Relaxed structures from a DFT study of these cases:
- interstitial B in PtSi (Pnma)
- B on Si's site in PtSi (Pnma)
- off-center B on Pt's site in PtSi (Pnma)

They can include metastable forms and reference structures, such as a clean host or a free molecule. Learned potentials proposed many of the starting structures, and made any amorphous part.

A periodic cell (BPt96Si96), relaxed in PBEsol:
193
Lattice="-11.1608 10.8233 0 11.1608 10.8233 0 0 -10.8233 -11.8373" pbc="T T T"
Si -6.589 -0.911 -11.356
Si -0.978 -8.145 -11.339
Si -0.989 -4.52 -11.327
Si 4.584 -4.515 -11.338
Si -0.995 -0.918 -11.33
Si 4.597 -0.916 -11.342
Si -6.581 2.69 -11.339
Si -0.992 2.689 -11.335
Si 4.606 2.689 -11.344
Si -1.011 6.296 -11.326
Si 4.61 6.298 -11.34
Si -1.016 9.845 -11.275
Pt -2.791 -6.302 -10.706
Pt 2.772 -6.284 -10.7
Pt -2.8 -2.69 -10.709
Pt 2.772 -2.673 -10.692
Pt -8.401 0.93 -10.721
Pt -2.807 0.925 -10.709
Pt 2.776 0.92 -10.692
Pt 8.371 0.929 -10.694
Pt -2.82 4.527 -10.706
Pt 2.8 4.547 -10.705
Pt -2.815 8.153 -10.695
Pt 2.802 8.165 -10.702
Pt -0.012 -6.348 -10.009
Pt -5.587 -2.724 -10.021
Pt -0.013 -2.723 -9.985
Pt 5.558 -2.732 -10.011
Pt -5.604 0.871 -10.022
Pt -0.018 0.868 -10.004
Pt 5.573 0.871 -10.02
Pt -5.608 4.486 -10.018
Pt -0.012 4.497 -10.035
Pt 5.586 4.481 -10.021
Pt -0.014 11.672 -10.012
Pt -0.011 8.038 -9.934
Si -3.773 -4.503 -9.386
Si 1.8 -4.496 -9.37
Si -3.78 -0.891 -9.386
Si 7.376 -0.883 -9.373
Si -9.371 2.713 -9.388
Si -3.809 2.712 -9.399
Si 1.827 2.733 -9.389
Si 7.391 2.715 -9.378
Si -3.796 6.324 -9.379
Si 1.81 6.328 -9.368
Si 1.79 9.933 -9.38
Si 1.783 -0.888 -9.35
Si -1.803 -2.69 -8.373
Si 3.771 -2.681 -8.372
Si -7.394 0.917 -8.394
Si -1.806 0.928 -8.382
Si 3.786 0.918 -8.382
Si -7.392 4.527 -8.38
Si -1.818 4.535 -8.405
Si 3.799 4.542 -8.39
Si 9.363 4.519 -8.382
Si -1.824 8.133 -8.365
Si 3.791 8.143 -8.382
Si -1.796 11.74 -8.378
Pt -5.595 2.677 -7.754
Pt 0.004 2.733 -7.824
Pt 5.601 6.29 -7.752
Pt 0.014 -4.553 -7.742
Pt -5.57 -0.926 -7.746
Pt 0.014 -0.921 -7.665
Pt 5.59 -0.929 -7.74
Pt 5.606 2.679 -7.749
Pt -5.581 6.29 -7.742
Pt 0.014 6.269 -7.717
Pt 0.014 9.877 -7.728
Pt 0.015 13.488 -7.743
Pt -2.783 -0.87 -7.075
Pt -8.365 2.736 -7.059
Pt -2.836 2.742 -7.091
Pt 8.389 2.736 -7.052
Pt 2.825 2.753 -7.071
Pt -8.36 6.344 -7.051
Pt -2.791 6.346 -7.058
Pt 8.382 6.338 -7.063
Pt 2.812 6.359 -7.061
Pt -2.779 9.96 -7.053
Pt 2.8 9.955 -7.06
Pt 2.803 -0.858 -7.043
Si 1.028 0.974 -6.48
Si 0.98 -2.744 -6.39
Si -4.604 0.895 -6.423
Si 6.58 0.889 -6.421
Si -10.174 4.482 -6.413
Si -4.62 4.499 -6.42
Si 1.009 4.5 -6.424
Si 6.576 4.499 -6.422
Si -4.594 8.102 -6.415
Si 0.988 8.096 -6.408
Si 6.563 8.106 -6.425
Si 0.989 11.7 -6.414
Si -1.044 2.907 -5.56
Si -1.072 -0.868 -5.378
Si -6.578 2.691 -5.424
Si 4.623 2.715 -5.432
Si 10.159 6.238 -5.437
Si -6.568 6.291 -5.416
Si -0.998 6.334 -5.425
Si 4.603 6.315 -5.43
Si -6.561 9.913 -5.42
Si -0.994 9.905 -5.42
Si 4.588 9.916 -5.428
Si -0.988 13.485 -5.427
Pt -2.798 0.935 -4.794
Pt 2.866 0.984 -4.808
Pt -8.39 4.537 -4.777
Pt -2.821 4.545 -4.796
Pt 8.361 4.54 -4.782
Pt 2.787 4.569 -4.786
Pt -8.357 8.113 -4.792
Pt -2.807 8.148 -4.783
Pt 8.34 8.138 -4.786
Pt 2.776 8.151 -4.784
Pt -2.798 11.753 -4.779
Pt 2.777 11.751 -4.784
Pt 0.071 1.347 -4.286
Pt -0.007 -2.916 -4.074
Pt -5.594 4.476 -4.097
Pt 5.573 4.497 -4.096
Pt -0.014 4.577 -4.081
Pt -5.587 8.087 -4.092
Pt -0.013 8.11 -4.082
Pt 5.568 8.103 -4.105
Pt -5.557 11.702 -4.094
Pt -0.012 11.677 -4.092
Pt 5.572 11.704 -4.106
Pt -0.014 15.235 -4.092
B 0.054 -0.725 -3.72
Si 1.988 -0.854 -3.503
Si -3.753 2.712 -3.458
Si 1.843 2.779 -3.453
Si -3.783 6.33 -3.452
Si 1.797 6.344 -3.451
Si 7.367 6.32 -3.46
Si -3.781 9.933 -3.45
Si 7.408 9.955 -3.469
Si -3.778 13.547 -3.453
Si -9.368 6.307 -3.442
Si 1.804 9.936 -3.448
Si 1.809 13.532 -3.449
Si -1.625 0.86 -2.545
Si -1.804 4.504 -2.458
Si 3.791 4.543 -2.459
Si -7.387 8.13 -2.461
Si -1.804 8.126 -2.454
Si 3.788 8.138 -2.463
Si 9.298 8.087 -2.462
Si -1.802 11.734 -2.455
Si 3.793 11.737 -2.462
Si -7.37 11.772 -2.478
Si -1.807 15.334 -2.458
Si 3.787 15.338 -2.458
Pt 0.015 2.69 -1.792
Pt -5.567 6.27 -1.822
Pt 0.021 6.315 -1.795
Pt 5.589 6.303 -1.824
Pt -5.579 9.889 -1.817
Pt 0.015 9.891 -1.808
Pt 5.604 9.899 -1.829
Pt -5.568 13.514 -1.823
Pt 0.022 13.456 -1.812
Pt 5.613 13.498 -1.83
Pt 0.017 16.992 -1.784
Pt -0.06 -1.178 -1.651
Pt -2.762 2.681 -1.152
Pt -8.395 9.993 -1.186
Pt 8.357 9.993 -1.156
Pt 2.809 2.748 -1.144
Pt -2.77 6.318 -1.14
Pt 2.804 6.348 -1.134
Pt -2.782 9.944 -1.137
Pt 2.813 9.949 -1.133
Pt -2.775 13.552 -1.135
Pt 2.816 13.552 -1.129
Pt -2.797 17.151 -1.127
Pt 2.82 17.172 -1.133
Si 0.955 0.829 -0.521
Si -4.562 4.48 -0.512
Si 0.989 4.508 -0.487
Si -4.587 8.094 -0.505
Si 0.989 8.116 -0.477
Si 6.573 8.115 -0.497
Si -4.597 11.711 -0.502
Si 0.994 11.692 -0.482
Si 6.586 11.713 -0.503
Si -4.606 15.323 -0.499
Si 1.001 15.265 -0.476
Si 0.982 18.788 -0.392

A periodic cell (BPt96Si96), relaxed in PBEsol:
193
Lattice="-11.1608 10.8233 0 11.1608 10.8233 0 0 -10.8233 -11.8373" pbc="T T T"
Si -6.588 -0.902 -11.356
Si -1.047 9.921 -11.39
Si -0.983 -8.125 -11.318
Si -0.985 -4.512 -11.344
Si 4.575 -4.519 -11.333
Si -0.984 -0.902 -11.345
Si 4.597 -0.902 -11.344
Si -6.578 2.698 -11.348
Si -0.985 2.708 -11.344
Si 4.575 2.715 -11.333
Si -0.983 6.321 -11.318
Si 4.582 6.322 -11.348
Pt 2.77 -6.319 -10.701
Pt -2.813 -6.231 -10.708
Pt -2.809 -2.69 -10.716
Pt 2.778 -2.711 -10.701
Pt -8.39 0.903 -10.708
Pt -2.809 0.886 -10.716
Pt 2.778 0.907 -10.701
Pt -2.813 4.427 -10.708
Pt 2.77 4.515 -10.701
Pt 2.771 8.117 -10.708
Pt 8.39 1.149 -10.501
Pt -2.77 7.871 -10.501
Pt -0.015 -6.331 -10.017
Pt -5.602 -2.699 -10.02
Pt -0.022 -2.711 -10.021
Pt 5.572 -2.702 -10.024
Pt -5.602 0.895 -10.02
Pt -0.022 0.908 -10.021
Pt 5.572 0.898 -10.024
Pt -5.608 4.506 -10.011
Pt -0.015 4.527 -10.017
Pt 5.552 4.514 -10.011
Pt 0.008 8.174 -10.024
Pt 0.008 11.669 -10.024
Si -3.791 -4.476 -9.376
Si 1.801 -4.509 -9.38
Si -3.79 -0.902 -9.387
Si 1.802 -0.902 -9.389
Si 7.421 -0.902 -9.361
Si -9.37 2.699 -9.377
Si -3.791 2.672 -9.376
Si 1.801 2.706 -9.38
Si 1.79 6.32 -9.377
Si 1.805 9.921 -9.37
Si 7.378 2.856 -9.284
Si -3.783 6.163 -9.284
Si -1.805 -2.71 -8.393
Si 3.781 -2.709 -8.384
Si -7.382 0.901 -8.384
Si -1.805 0.906 -8.393
Si 3.781 0.905 -8.384
Si -7.392 4.499 -8.378
Si -1.788 4.515 -8.377
Si 3.769 4.52 -8.378
Si 9.373 4.504 -8.377
Si 3.779 8.119 -8.384
Si -1.771 8.087 -8.31
Si -1.771 11.755 -8.31
Pt 0.018 -0.902 -7.755
Pt 5.602 -0.902 -7.764
Pt 0.017 -4.508 -7.75
Pt -5.57 -0.902 -7.742
Pt -5.574 2.704 -7.741
Pt 0.017 2.704 -7.75
Pt 5.575 2.703 -7.731
Pt -5.586 6.316 -7.731
Pt 0.019 6.333 -7.734
Pt 5.586 6.315 -7.741
Pt 0.021 9.921 -7.722
Pt 0.019 13.509 -7.734
Pt -2.776 -0.902 -7.086
Pt 2.809 -0.902 -7.062
Pt -8.355 2.695 -7.052
Pt -2.782 2.72 -7.085
Pt 2.8 2.715 -7.055
Pt -8.361 6.304 -7.055
Pt 2.805 6.324 -7.052
Pt 8.379 6.299 -7.085
Pt 2.814 9.921 -7.052
Pt 8.385 2.742 -6.99
Pt -2.776 6.277 -6.99
Pt -2.761 9.921 -7.029
Si 1.001 -2.701 -6.439
Si -4.602 0.902 -6.424
Si 1.001 0.897 -6.439
Si 6.581 0.898 -6.426
Si -10.167 4.508 -6.421
Si -4.599 4.507 -6.404
Si 0.994 4.511 -6.421
Si 6.561 4.512 -6.404
Si -4.579 8.121 -6.426
Si 1.003 8.122 -6.402
Si 6.558 8.118 -6.424
Si 1.003 11.721 -6.402
Si -0.996 -0.902 -5.442
Si -6.567 2.7 -5.412
Si -0.989 2.706 -5.443
Si 4.584 2.696 -5.42
Si -6.577 6.323 -5.42
Si -0.973 6.304 -5.398
Si 4.593 6.319 -5.412
Si 10.171 6.313 -5.443
Si -6.565 9.921 -5.437
Si -0.981 9.921 -5.403
Si 4.606 9.921 -5.406
Si -0.973 13.538 -5.398
Pt -2.791 0.928 -4.855
Pt 8.369 8.091 -4.855
Pt 2.778 0.906 -4.794
Pt -8.387 4.498 -4.781
Pt -2.805 4.476 -4.764
Pt 2.774 4.521 -4.781
Pt 8.355 4.543 -4.764
Pt -8.383 8.114 -4.794
Pt -2.804 8.104 -4.771
Pt 2.801 8.124 -4.777
Pt -2.804 11.739 -4.771
Pt 2.801 11.719 -4.777
Pt 0.003 -2.702 -4.122
Pt 0.003 0.898 -4.122
Pt -5.607 4.534 -4.101
Pt -0.009 4.489 -4.094
Pt 5.554 4.485 -4.101
Pt -5.594 8.126 -4.107
Pt -0.004 8.115 -4.089
Pt 5.608 8.107 -4.088
Pt -5.594 11.717 -4.107
Pt -0.004 11.728 -4.089
Pt 5.608 11.735 -4.088
Pt -0.009 15.353 -4.094
Si 1.814 -0.902 -3.475
Si -3.785 2.694 -3.456
Si 1.8 2.706 -3.461
Si -9.36 6.314 -3.461
Si -3.776 6.302 -3.461
Si 1.807 6.324 -3.455
Si 7.376 6.325 -3.456
Si -3.776 9.921 -3.463
Si 1.814 9.921 -3.455
Si -3.776 13.541 -3.461
Si 1.807 13.518 -3.455
Si 7.482 9.921 -3.427
Si -1.817 0.978 -2.545
Si -1.797 4.507 -2.459
Si 3.762 4.504 -2.463
Si 9.343 8.042 -2.545
Si -7.38 8.115 -2.468
Si -1.795 8.123 -2.465
Si 3.808 8.121 -2.458
Si -7.38 11.728 -2.468
Si -1.795 11.719 -2.465
Si 3.808 11.721 -2.458
Si -1.797 15.336 -2.459
Si 3.762 15.339 -2.463
B 8.975 9.921 -1.942
Pt 0.002 -0.902 -1.807
Pt 0.006 2.69 -1.823
Pt -5.566 6.334 -1.832
Pt 0.015 6.303 -1.826
Pt 5.568 6.252 -1.848
Pt -5.577 9.921 -1.833
Pt 0.03 9.921 -1.823
Pt 5.587 9.921 -1.828
Pt -5.566 13.509 -1.832
Pt 0.015 13.54 -1.826
Pt 5.568 13.591 -1.848
Pt 0.006 17.153 -1.823
Pt -2.771 6.328 -1.151
Pt -8.386 9.921 -1.156
Pt -2.771 13.515 -1.151
Pt -2.788 2.704 -1.12
Pt 2.795 2.711 -1.139
Pt 2.794 6.325 -1.135
Pt -2.77 9.921 -1.148
Pt 2.819 9.921 -1.137
Pt 2.794 13.518 -1.135
Pt -2.788 17.139 -1.12
Pt 2.795 17.132 -1.139
Si 0.976 0.901 -0.496
Si -4.593 4.539 -0.499
Si 0.987 4.501 -0.503
Si 6.546 7.948 -0.466
Si -4.595 8.129 -0.508
Si 0.995 8.114 -0.501
Si -4.595 11.714 -0.508
Si 0.995 11.728 -0.501
Si 6.546 11.895 -0.466
Si -4.593 15.303 -0.499
Si 0.987 15.342 -0.503
Si 0.976 18.942 -0.496
Pt 7.802 9.921 -0.25

A periodic cell (BPt96Si95), relaxed in PBEsol:
192
Lattice="-11.1608 10.8233 0 11.1608 10.8233 0 0 -10.8233 -11.8373" pbc="T T T"
Si -0.994 -8.124 -11.342
Si -0.995 -4.51 -11.34
Si 4.598 -4.514 -11.346
Si -6.569 -0.904 -11.337
Si -0.995 -0.901 -11.34
Si 4.598 -0.898 -11.346
Si -6.566 2.703 -11.342
Si -0.994 2.713 -11.342
Si 4.595 2.708 -11.342
Si -0.979 6.323 -11.349
Si 4.592 6.316 -11.337
Si -0.979 9.912 -11.349
Pt -2.803 -6.357 -10.712
Pt 2.774 -6.304 -10.698
Pt -2.804 -2.706 -10.707
Pt 2.773 -2.706 -10.7
Pt 8.36 0.818 -10.729
Pt -8.384 0.906 -10.698
Pt -2.803 0.945 -10.712
Pt 2.774 0.893 -10.698
Pt 2.777 4.506 -10.698
Pt -2.8 4.594 -10.729
Pt -2.778 8.117 -10.682
Pt 2.78 8.117 -10.7
Pt -0.018 -6.306 -10.012
Pt -5.589 -2.706 -10.014
Pt -0.016 -2.706 -10.009
Pt 5.566 -2.706 -10.021
Pt -5.59 0.893 -10.017
Pt -0.018 0.894 -10.012
Pt 5.569 0.915 -10.015
Pt -5.592 4.497 -10.015
Pt -0.016 4.499 -10.01
Pt 5.57 4.518 -10.017
Pt 0 8.117 -10.005
Pt -0.016 11.736 -10.01
Si -3.775 -4.525 -9.387
Si 1.793 -4.505 -9.369
Si -3.775 -0.887 -9.387
Si 1.793 -0.907 -9.369
Si 7.373 -0.922 -9.37
Si -9.361 2.711 -9.375
Si -3.775 2.747 -9.391
Si 1.8 2.7 -9.375
Si 7.386 2.665 -9.391
Si -3.788 6.334 -9.37
Si 1.802 6.311 -9.376
Si 1.802 9.924 -9.376
Si -1.803 -2.706 -8.382
Si 3.776 -2.706 -8.38
Si -7.376 0.905 -8.378
Si -1.801 0.91 -8.381
Si 3.781 0.896 -8.379
Si -7.38 4.516 -8.379
Si -1.8 4.522 -8.384
Si 3.785 4.506 -8.378
Si 9.36 4.502 -8.381
Si -1.791 8.117 -8.373
Si 3.784 8.117 -8.378
Si -1.8 11.713 -8.384
Pt 0.014 -4.504 -7.722
Pt -5.561 -0.904 -7.741
Pt 0.014 -0.908 -7.722
Pt 5.589 -0.898 -7.742
Pt -5.562 2.7 -7.745
Pt 0.017 2.697 -7.737
Pt 5.599 2.712 -7.745
Pt -5.571 6.31 -7.742
Pt 0.017 6.308 -7.738
Pt 5.599 6.316 -7.741
Pt 0.017 9.927 -7.738
Pt 0.017 13.538 -7.737
Pt -2.771 -0.895 -7.069
Pt -8.354 2.713 -7.054
Pt -2.773 2.716 -7.061
Pt 2.807 2.699 -7.054
Pt 8.388 2.696 -7.061
Pt -2.778 6.318 -7.051
Pt 2.809 6.31 -7.055
Pt 8.39 6.306 -7.069
Pt -2.778 9.917 -7.051
Pt 2.809 9.925 -7.055
Pt 2.8 -0.905 -7.05
Pt -8.361 6.317 -7.05
Si 0.936 -2.706 -6.364
Si -4.586 0.902 -6.421
Si 0.986 0.9 -6.407
Si 6.569 0.903 -6.416
Si -10.174 4.512 -6.407
Si -4.592 4.509 -6.416
Si 0.99 4.505 -6.414
Si 6.574 4.51 -6.421
Si -4.597 8.117 -6.413
Si 0.993 8.117 -6.417
Si 6.575 8.117 -6.424
Si 0.99 11.73 -6.414
Si -1.01 -0.913 -5.392
Si -6.569 2.708 -5.422
Si -0.994 2.704 -5.417
Si 4.592 2.704 -5.422
Si -6.581 6.318 -5.416
Si -0.991 6.314 -5.417
Si 4.594 6.312 -5.418
Si 10.151 6.324 -5.392
Si -6.581 9.917 -5.416
Si -0.991 9.921 -5.417
Si 4.594 9.923 -5.418
Si -0.994 13.53 -5.417
Pt -2.808 0.898 -4.785
Pt 2.773 0.895 -4.776
Pt -8.387 4.516 -4.776
Pt -2.807 4.508 -4.78
Pt 2.776 4.506 -4.781
Pt 8.353 4.513 -4.785
Pt -8.447 8.117 -4.773
Pt -2.809 8.117 -4.776
Pt 2.78 8.117 -4.784
Pt 8.338 8.117 -4.798
Pt -2.807 11.727 -4.78
Pt 2.776 11.729 -4.781
Pt -0.02 0.904 -4.087
Pt -5.597 4.515 -4.099
Pt -0.017 4.512 -4.094
Pt 5.569 4.502 -4.097
Pt -5.61 8.117 -4.097
Pt -0.016 8.117 -4.095
Pt 5.569 8.117 -4.089
Pt -5.597 11.72 -4.099
Pt -0.017 11.723 -4.094
Pt 5.569 11.733 -4.097
Pt -0.02 15.331 -4.087
Pt -0.157 -2.706 -3.963
Si 1.772 -0.909 -3.454
Si -3.778 2.698 -3.458
Si 1.798 2.704 -3.457
Si -9.388 6.32 -3.454
Si -3.781 6.312 -3.457
Si 1.802 6.315 -3.457
Si 7.404 6.34 -3.463
Si -3.781 9.923 -3.457
Si 1.802 9.92 -3.457
Si 7.404 9.895 -3.463
Si -3.778 13.537 -3.458
Si 1.798 13.53 -3.457
B 9.324 8.117 -2.583
Si -1.804 4.48 -2.453
Si 3.786 4.513 -2.46
Si -7.392 8.117 -2.468
Si -1.802 8.117 -2.455
Si 3.789 8.117 -2.46
Si -7.384 11.722 -2.46
Si 3.786 11.721 -2.46
Si -1.804 11.755 -2.453
Si 3.777 15.336 -2.46
Si -1.807 0.815 -2.446
Si -1.807 15.42 -2.446
Pt 0.036 -0.873 -1.795
Pt 0.018 2.723 -1.819
Pt -5.566 6.317 -1.823
Pt 0.014 6.317 -1.822
Pt 5.623 6.292 -1.823
Pt -5.566 9.918 -1.823
Pt 0.014 9.918 -1.822
Pt 5.623 9.943 -1.823
Pt -5.567 13.512 -1.825
Pt 0.018 13.512 -1.819
Pt 5.594 13.546 -1.825
Pt 0.036 17.108 -1.795
Pt 8.476 9.677 -1.254
Pt -2.685 17.381 -1.254
Pt -2.771 2.624 -1.147
Pt 2.807 2.708 -1.134
Pt -2.776 6.294 -1.137
Pt 2.808 6.318 -1.138
Pt -8.348 9.917 -1.132
Pt -2.776 9.941 -1.137
Pt 2.808 9.917 -1.138
Pt 2.807 13.527 -1.134
Pt -2.771 13.611 -1.147
Pt 2.813 17.141 -1.132
Si 0.993 0.915 -0.493
Si -4.585 4.508 -0.501
Si 0.992 4.516 -0.497
Si -4.588 8.117 -0.5
Si 0.988 8.117 -0.499
Si 6.571 8.117 -0.508
Si -4.585 11.727 -0.501
Si 0.992 11.719 -0.497
Si 6.583 11.722 -0.51
Si -4.578 15.336 -0.51
Si 0.993 15.32 -0.493
Si 0.991 18.941 -0.501

A periodic cell (BPt95Si96), relaxed in PBEsol:
192
Lattice="-11.1608 10.8233 0 11.1608 10.8233 0 0 -10.8233 -11.8373" pbc="T T T"
Si -0.981 -8.139 -11.353
Si -0.981 2.728 -11.353
Si -0.994 6.334 -11.377
Si -0.994 9.901 -11.377
Si -1 -4.521 -11.327
Si 4.578 -4.53 -11.301
Si -6.571 -0.928 -11.341
Si -1 -0.891 -11.327
Si 4.578 -0.881 -11.301
Si -6.568 2.669 -11.33
Si 4.593 2.743 -11.33
Si 4.59 6.34 -11.341
Pt -2.799 -6.37 -10.752
Pt -2.799 0.958 -10.752
Pt 2.786 -6.331 -10.696
Pt -2.795 -2.706 -10.691
Pt 2.768 -2.706 -10.692
Pt -8.379 0.891 -10.697
Pt 2.786 0.92 -10.696
Pt 8.364 0.856 -10.711
Pt 2.782 4.52 -10.697
Pt -2.797 4.556 -10.711
Pt -2.804 8.117 -10.71
Pt 2.782 8.117 -10.691
Pt 0.009 -6.328 -10.028
Pt -5.556 -2.706 -10.013
Pt -0.023 -2.706 -10.015
Pt 5.56 -2.706 -10.004
Pt -5.583 0.832 -10.001
Pt 0.009 0.917 -10.028
Pt 5.571 0.947 -9.991
Pt -5.59 4.465 -9.991
Pt -0.011 4.534 -10.027
Pt 5.578 4.58 -10.001
Pt -0.009 8.117 -10.028
Pt -0.011 11.701 -10.027
Si -3.758 -4.545 -9.397
Si 1.807 -4.519 -9.384
Si -3.758 -0.867 -9.397
Si 1.807 -0.893 -9.384
Si 7.371 -0.914 -9.375
Si -9.346 2.684 -9.373
Si -3.782 2.722 -9.384
Si 1.815 2.728 -9.373
Si 7.378 2.689 -9.384
Si -3.79 6.326 -9.375
Si 1.818 6.322 -9.359
Si 1.818 9.913 -9.359
Si 3.776 -2.706 -8.37
Si -7.343 0.88 -8.361
Si 3.782 0.914 -8.372
Si -1.778 1.011 -8.444
Si 9.383 4.401 -8.444
Si -7.378 4.497 -8.372
Si -1.793 4.539 -8.388
Si 3.818 4.532 -8.361
Si -1.799 8.117 -8.391
Si -1.793 11.696 -8.388
Si -1.792 -2.706 -8.349
Si 3.821 8.117 -8.348
Pt 0.04 -4.503 -7.757
Pt 0.04 -0.908 -7.757
Pt 5.594 -0.884 -7.739
Pt -5.559 2.638 -7.731
Pt 0.03 2.72 -7.748
Pt 5.602 2.774 -7.731
Pt -5.567 6.295 -7.739
Pt 0.019 6.324 -7.743
Pt 0.019 9.911 -7.743
Pt 0.03 13.515 -7.748
Pt -5.47 -1.087 -7.623
Pt 5.691 6.498 -7.623
Pt -2.712 -0.777 -7.158
Pt 8.449 6.189 -7.158
Pt 2.808 -0.894 -7.056
Pt 8.393 2.648 -7.055
Pt -8.353 2.702 -7.051
Pt 2.808 2.71 -7.051
Pt -2.768 2.763 -7.055
Pt -8.353 6.306 -7.056
Pt -2.781 6.327 -7.053
Pt -2.781 9.907 -7.053
Pt 2.849 6.303 -7.043
Pt 2.849 9.931 -7.043
Si 0.944 -2.706 -6.413
Si -4.583 0.843 -6.429
Si 0.982 0.899 -6.414
Si 6.566 0.923 -6.423
Si -10.179 4.513 -6.414
Si -4.595 4.488 -6.423
Si 1.005 4.527 -6.411
Si 6.578 4.569 -6.429
Si -4.601 8.117 -6.417
Si 0.993 8.117 -6.422
Si 1.005 11.708 -6.411
Si 7.243 8.117 -6.245
Si -1.016 -0.874 -5.426
Si -6.564 2.697 -5.421
Si -0.993 2.714 -5.427
Si 4.597 2.715 -5.421
Si -6.581 6.313 -5.418
Si -0.992 6.314 -5.422
Si 10.145 6.286 -5.426
Si 4.625 6.359 -5.398
Si -6.581 9.922 -5.418
Si -0.992 9.921 -5.422
Si 4.625 9.876 -5.398
Si -0.993 13.521 -5.427
Pt -2.796 0.86 -4.793
Pt 2.79 0.898 -4.787
Pt -8.371 4.513 -4.787
Pt -2.813 4.519 -4.775
Pt 2.79 4.514 -4.777
Pt 8.365 4.552 -4.793
Pt -8.455 8.117 -4.782
Pt -2.812 8.117 -4.777
Pt 2.713 8.117 -4.758
Pt -2.813 11.716 -4.775
Pt 2.79 11.721 -4.777
B 7.539 8.117 -4.281
Pt -0.152 -2.706 -4.129
Pt 0.004 0.938 -4.101
Pt -5.59 4.507 -4.099
Pt -0.021 4.511 -4.093
Pt 5.565 4.505 -4.087
Pt -5.616 8.117 -4.103
Pt -0.032 8.117 -4.089
Pt -5.59 11.728 -4.099
Pt -0.021 11.724 -4.093
Pt 5.565 11.73 -4.087
Pt 0.004 15.297 -4.101
Pt 5.363 8.117 -3.967
Si 1.773 -0.899 -3.469
Si -3.778 2.685 -3.468
Si 1.812 2.709 -3.464
Si -9.388 6.311 -3.469
Si -3.785 6.318 -3.458
Si 7.305 6.3 -3.457
Si -3.785 9.917 -3.458
Si 7.305 9.935 -3.457
Si 1.812 13.526 -3.464
Si -3.778 13.55 -3.468
Si 1.78 6.295 -3.443
Si 1.78 9.94 -3.443
Si 9.073 8.117 -2.79
Si -1.8 0.859 -2.481
Si -1.809 4.488 -2.459
Si 3.771 4.502 -2.452
Si -7.401 8.117 -2.477
Si -7.382 11.711 -2.468
Si -1.809 11.747 -2.459
Si 3.771 11.733 -2.452
Si 3.779 15.347 -2.468
Si -1.8 15.376 -2.481
Si -1.808 8.117 -2.45
Si 3.675 8.117 -2.373
Pt 0 -0.879 -1.846
Pt 0.027 2.711 -1.825
Pt -5.567 6.325 -1.826
Pt -0.006 6.306 -1.816
Pt 5.566 6.258 -1.758
Pt -5.567 9.91 -1.826
Pt -0.006 9.929 -1.816
Pt 5.566 9.977 -1.758
Pt -5.564 13.511 -1.819
Pt 0.027 13.524 -1.825
Pt 5.597 13.547 -1.819
Pt 0 17.114 -1.846
Pt -2.764 2.647 -1.16
Pt 8.38 9.862 -1.181
Pt -2.764 13.588 -1.16
Pt -2.781 17.196 -1.181
Pt 2.807 2.687 -1.138
Pt -2.782 6.297 -1.136
Pt 2.777 6.293 -1.104
Pt -8.356 9.913 -1.135
Pt -2.782 9.938 -1.136
Pt 2.777 9.942 -1.104
Pt 2.807 13.548 -1.138
Pt 2.805 17.145 -1.135
Si 0.994 0.882 -0.507
Si -4.596 4.517 -0.507
Si 0.992 4.5 -0.498
Si -4.578 8.117 -0.495
Si 0.971 8.117 -0.491
Si 6.546 8.117 -0.505
Si -4.596 11.717 -0.507
Si 0.992 11.734 -0.498
Si 6.573 11.747 -0.48
Si -4.588 15.311 -0.48
Si 0.994 15.353 -0.507
Si 0.982 18.941 -0.529
